Relaxed structures from a DFT study of interstitial H in amorphous In-Ga oxide (In:Ga = 1:2)

They can include metastable forms and reference structures, such as a clean host or a free molecule. Learned potentials proposed many of the starting structures, and made any amorphous part.

A periodic cell (Ga48HIn24O108, charge -1), relaxed in HSE06:
181
Lattice="13.1128 0 0 0 13.1128 0 0 0 13.1128" pbc="T T T"
Ga 6.185 8.606 0.097
O 12.433 12.588 0.097
Ga 2.01 6.965 0.275
In 6.979 5.082 0.442
In 11.715 10.656 0.415
O 1.962 11.055 0.367
O 8.018 3.22 0.637
O 10.712 4.159 0.59
O 3.381 5.815 0.64
O 11.354 7.222 0.551
In 12.798 3.926 0.692
Ga 1.096 12.7 0.69
O 3.041 2.74 0.906
In 9.356 7.646 0.993
O 7.759 8.954 0.971
O 5.827 0.667 1.069
O 4.709 8.819 1.142
In 11.239 0.963 1.153
In 3.94 11.008 1.307
O 1.036 7.82 1.533
O 10.197 9.771 1.502
Ga 4.198 1.466 1.577
O 12.915 2.072 1.718
Ga 9.332 3.774 1.843
In 8.465 10.955 1.758
Ga 12.537 6.992 1.931
O 3.371 13.006 2.032
In 3.789 4.356 2.164
O 8.285 5.319 2.153
O 5.55 5.793 2.229
O 12.912 5.243 2.263
O 12.642 10.314 2.441
O 10.056 2.24 2.477
Ga 4.737 7.558 2.545
O 5.794 11.245 2.462
O 10.821 12.528 2.477
O 8.235 12.904 2.525
O 0.666 12.859 2.555
Ga 6.448 13.026 2.683
O 4.851 2.657 2.841
O 10.005 7.625 2.977
O 2.826 10.457 2.995
In 1.335 9.108 3.1
Ga 11.051 9.247 3.145
O 3.136 7.406 3.381
Ga 0.209 1.517 3.491
O 12.492 8.014 3.533
Ga 12.257 11.837 3.536
O 2.446 4.168 3.624
Ga 6.831 5.328 3.569
Ga 0.751 4.625 3.699
O 5.941 8.329 3.728
O 8.119 10.164 3.705
In 2.349 12.384 3.783
In 9.751 0.722 3.881
Ga 6.269 10.124 3.864
O 7.105 3.571 4.046
O 12.811 3.177 4.207
O 5.987 0.548 4.35
Ga 9.59 6.574 4.41
O 12.037 0.477 4.504
O 1.801 1.249 4.536
Ga 5.711 2.389 4.517
O 10.797 10.546 4.455
O 9.999 4.775 4.551
O 7.781 6.511 4.628
O 0.403 5.784 5.012
O 5.381 5.771 4.97
Ga 9.072 10.985 5.019
O 0.359 11.455 5.037
Ga 11.316 3.581 5.176
Ga 3.043 7.399 5.213
O 1.551 8.58 5.258
O 8.621 12.732 5.25
O 10.045 2.246 5.42
Ga 6.243 7.406 5.403
O 6.06 10.794 5.528
O 4.324 3.099 5.609
In 8.436 3.481 5.641
In 12.68 7.536 5.628
O 2.947 11.664 5.561
O 10.507 7.494 5.73
Ga 2.68 2.256 5.792
O 4.551 8.206 5.976
Ga 7.012 0.141 6.202
Ga 4.274 4.912 6.182
O 2.74 5.914 6.246
O 6.86 2.058 6.261
Ga 4.546 11.383 6.317
In 12.807 12.908 6.39
In 1.503 10.262 6.482
O 12.077 4.256 6.68
Ga 0.88 5.095 6.691
O 9.121 10.214 6.722
O 1.733 3.48 6.817
O 7.218 7.851 6.943
Ga 10.514 8.952 6.887
O 12.322 9.102 7.004
O 5.261 12.881 7.078
O 7.746 4.63 7.152
O 2.813 1.304 7.417
O 0.065 6.557 7.493
O 3.558 10.316 7.58
O 11.004 12.775 7.576
O 13.056 1.349 7.722
Ga 4.666 8.775 7.711
O 7.878 12.589 7.765
O 4.989 4.805 7.856
Ga 7.744 9.417 7.878
In 8.447 6.338 7.974
O 0.951 11.635 7.966
In 6.322 3.23 8.082
O 9.492 8.139 8.276
Ga 4.171 0.56 8.361
Ga 1.356 2.4 8.351
Ga 11.699 4.292 8.443
O 6.022 9.829 8.396
Ga 9.517 11.821 8.402
O 1.575 9.015 8.584
O 4.35 7.329 8.7
Ga 11.542 1.004 8.753
O 8.063 2.361 8.844
O 9.995 5.049 8.785
Ga 0.169 7.834 8.781
O 0.332 4.08 8.987
O 10.914 10.544 9.011
O 10.954 2.666 9.091
O 5.472 1.558 9.197
Ga 2.462 10.745 9.186
Ga 9.319 3.441 9.445
O 8.499 10.337 9.359
In 7.377 0.514 9.505
Ga 5.358 5.825 9.451
In 12.701 11.312 9.517
O 7.179 6.585 9.673
O 3.556 12.426 9.686
H 1.896 2.075 9.782
Ga 10.189 9.008 9.793
O 11.85 8.181 9.938
O 9.387 13.02 9.931
O 5.996 4.076 10.09
O 1.024 6.812 10.202
In 2.929 7.732 10.187
O 12.06 0.049 10.273
O 3.606 9.736 10.286
In 5.412 10.562 10.286
O 1.251 10.959 10.651
O 6.629 12.121 10.753
In 0.78 4.733 10.888
O 4.286 6.281 10.919
Ga 5.53 2.684 11.181
O 11.686 5.388 11.157
O 9.195 3.579 11.266
O 2.755 4.006 11.347
Ga 7.777 7.237 11.285
O 9.175 8.517 11.285
Ga 10.57 12.888 11.35
O 6.536 9.309 11.535
In 8.303 10.58 11.48
Ga 3.433 12.998 11.493
O 4.097 1.617 11.643
O 6.995 1.453 11.66
In 12.411 7.315 11.775
O 10.305 11.178 11.966
Ga 10.22 4.915 12.087
O 0.505 3.04 12.186
Ga 4.02 5.032 12.173
O 2.387 8.311 12.197
Ga 1.438 9.892 12.166
Ga 2.317 2.438 12.322
Ga 8.555 2.208 12.359
O 12.814 9.339 12.388
O 1.973 0.533 12.453
O 8.867 6.126 12.512
O 4.601 11.892 12.475
O 10.004 1.07 12.569
O 6.473 6.88 12.604
Ga 6.307 12.853 12.578
O 5.41 3.96 12.725
O 0.645 5.88 12.764
O 7.664 11.711 13.109
